Relaxed surfaces of CrTi2N3 (Immm)

Miller indices refer to the conventional cell with roughly a = 2.9 Å, b = 8.8 Å, c = 4.2 Å. A slab's termination, or an adsorbate's site, needn't be the most stable one. Unless it was free, the lattice is the bulk crystal's, which may come from another functional.

A (001) slab (5 Cr, 15 N and 10 Ti atoms, net moment 10.6 μB), relaxed in PBEsol:
30
Lattice="2.9538 0 0 0 8.761 0 0 0 23.0415" pbc="T T F"
N 0 0 7.277
N 0 2.928 7.305
N 0 5.833 7.305
Cr 1.477 4.381 7.423
Ti 1.477 1.473 7.461
Ti 1.477 7.288 7.461
Cr 0 0 9.387
N 1.477 1.429 9.425
Ti 0 2.977 9.444
N 1.477 4.381 9.445
Ti 0 5.784 9.444
N 1.477 7.332 9.425
N 0 0 11.521
Ti 1.477 1.421 11.521
N 0 2.936 11.521
Cr 1.477 4.381 11.521
N 0 5.825 11.521
Ti 1.477 7.34 11.521
N 1.477 1.429 13.616
Ti 0 2.977 13.598
N 1.477 4.381 13.597
Ti 0 5.784 13.598
N 1.477 7.332 13.616
Cr 0 0 13.655
Ti 1.477 1.473 15.58
Cr 1.477 4.381 15.619
Ti 1.477 7.288 15.58
N 0 2.928 15.737
N 0 5.833 15.737
N 0 0 15.764

A (130) slab (5 Cr, 15 N and 10 Ti atoms, net moment 8.7 μB), relaxed in PBEsol:
30
Lattice="4.1708 0 0 -2.0854 6.2306 0 0 0 23.0608" pbc="T T F"
N 0 0.048 7.327
N 2.085 2.104 7.324
N 0 4.177 7.325
Ti 2.085 0.054 7.476
Cr 0 2.155 7.547
Ti 2.085 4.157 7.483
N 0 6.228 9.428
Cr 0 0.06 9.458
N 0 2.065 9.468
Ti 2.085 2.051 9.454
Ti 0 4.158 9.473
N 2.085 4.179 9.457
N 0 4.13 11.53
Cr 2.085 4.13 11.53
Ti 0 6.179 11.486
N 2.085 6.192 11.504
Ti 0 2.082 11.575
N 2.085 2.068 11.557
N 0 2.032 13.633
Cr 2.085 1.969 13.603
Ti 0 4.102 13.588
N 2.085 4.081 13.604
N 0 6.196 13.593
Ti 2.085 6.209 13.607
Cr 0 6.105 15.514
Ti 0 1.976 15.585
Ti 2.085 4.103 15.578
N 2.085 1.982 15.734
N 0 4.083 15.736
N 2.085 6.156 15.737
